Sr5Nb3VO15 (P3m1)

Sr5Nb3VO15 was modelled from Sr5Nb4O15 (P-3m1; itself a constructed crystal) by replacing 25% of the Nb by V in an ordered pattern.

VASP relaxed the cell in HSE06, with PBE PAW potentials (O, V_sv, Sr_sv, Nb_sv), a 520 eV cutoff, Gaussian smearing of 0.02 eV, 25% exact exchange screened at 0.2 1/Å, and energies, forces and stresses corrected to twice the k-points along each axis by r2SCAN's change. A copy was also relaxed with r2SCAN (VASP) and the machine-learned potential PET-OMAD-S.

Computing times, on virtual CPUs of a shared Intel Xeon server
Method | k-points | One run
HSE06 (VASP) | 3×3×1 | 13 min on 16 CPUs
r2SCAN (VASP) | 5×5×2 | 4 min on 6 CPUs
PET-OMAD-S | n/a | under 1 s on 1 CPU
One run is the wall time to compute the 24-atom cell from scratch, at fixed geometry with those k-points, plus any analysis of its bands, orbitals and charges, which differs between methods. Semilocal runs correct the energies, forces and stresses of HSE06 (VASP) for a coarse k-mesh, and a single run's time leaves them out.

A machine-learned potential finds that this structure, once disturbed, distorts and gains at least 9 meV per atom. The HSE06 k-mesh is coarse, which can put its gap about 0.1 eV off.

The crystal is trigonal (P3m1). Its primitive cell in extended XYZ format, in Å:
24
Lattice="5.6015 0 0 -2.8008 4.8511 0 0 0 11.408" pbc="T T T"
O 0 4.849 0.015
O -1.398 2.427 0.015
O 1.398 2.427 0.015
O -1.404 4.045 9.183
O 4.217 0.799 2.247
O 0 1.613 9.183
O 2.801 3.253 2.247
O 1.404 4.045 9.183
O 1.384 0.799 2.247
O -1.467 4.081 4.414
O 4.182 0.82 6.911
O 0 1.54 4.414
O 2.801 3.212 6.911
O 1.467 4.081 4.414
O 1.42 0.82 6.911
Sr 0 0 0.05
Sr 0 3.234 2.445
Sr 2.801 1.617 8.935
Sr 0 3.234 6.48
Sr 2.801 1.617 4.92
V 0 0 3.695
Nb 0 0 7.743
Nb 0 3.234 10.224
Nb 2.801 1.617 1.278

Method | Band gap (eV) | Formation energy (eV/atom) | Volume per atom (Å³)
HSE06 | 4.18 | −3.018 | 12.92
r2SCAN | 2.93 | −3.201 | 12.98
PET-OMAD-S | n/a | n/a | 12.76

In HSE06 the gap is nearly direct.

At 0 K, PET-OMAD-S finds it unstable, with imaginary vibration at the zone centre (down to 119i cm⁻¹).